Relaxed point defects in SmGaGe (P3m1)

Each is one defect in a periodic cell, named by the atoms that it adds and removes. Nearby atoms may have rearranged, and its site needn't be the most stable one. Unless it was free, the lattice is the bulk crystal's, which may come from another functional.

One Ga vacancy (Ga17Ge18Sm18), relaxed in r2SCAN:
53
Lattice="6.225 -3.594 -8.7256 0 7.188 -8.7256 0 0 26.1768" pbc="T T T"
Ga 4.142 2.394 -11.275
Ga 2.069 5.984 -11.275
Sm 4.164 -0.008 -8.686
Sm 2.098 3.607 -8.681
Ga 4.21 2.38 -6.843
Ge 4.144 4.788 -6.238
Sm 4.159 -0.005 -4.385
Sm 2.065 3.588 -4.36
Ga 0 2.396 -2.473
Ga 4.153 2.404 -2.549
Ge 4.151 -2.395 -1.877
Ge 2.081 1.194 -1.883
Ge 0 4.799 -1.883
Sm 0 0.016 0.039
Sm 4.142 0.004 0.013
Sm 2.061 3.586 0.039
Sm 0 7.179 0.013
Ga 2.091 -1.138 1.882
Ga 4.106 2.353 1.882
Ga 2.015 5.974 1.882
Ge 1.862 1.321 2.308
Ge 0 4.546 2.308
Ge 4.14 4.786 2.465
Sm 0 0.011 4.34
Sm 4.121 0.017 4.322
Sm 2.066 3.589 4.34
Sm 0 7.155 4.322
Ga 0 2.396 6.144
Ga 2.083 -1.2 6.177
Ga 4.156 2.39 6.177
Ge 2.074 1.199 6.848
Ge 0 4.791 6.848
Ge 4.144 4.788 6.843
Ge 4.15 -2.396 6.895
Sm 2.083 3.598 8.739
Sm 4.127 0.013 8.77
Sm 0 7.161 8.77
Ga 0 2.396 10.541
Ga 4.134 2.456 10.608
Ga 2.119 5.947 10.608
Ge 2.081 1.194 11.213
Ge 0 4.799 11.213
Sm 2.104 3.611 13.048
Sm 4.16 -0.006 13.092
Ga 2.072 -1.19 14.902
Ga 0 2.396 14.858
Ge 2.075 1.198 15.62
Ge 0 4.792 15.62
Ga 0 2.396 19.277
Ge 4.363 -2.273 19.759
Ge 2.085 1.192 19.916
Ge 0 4.804 19.916
Sm 0 0.012 21.817
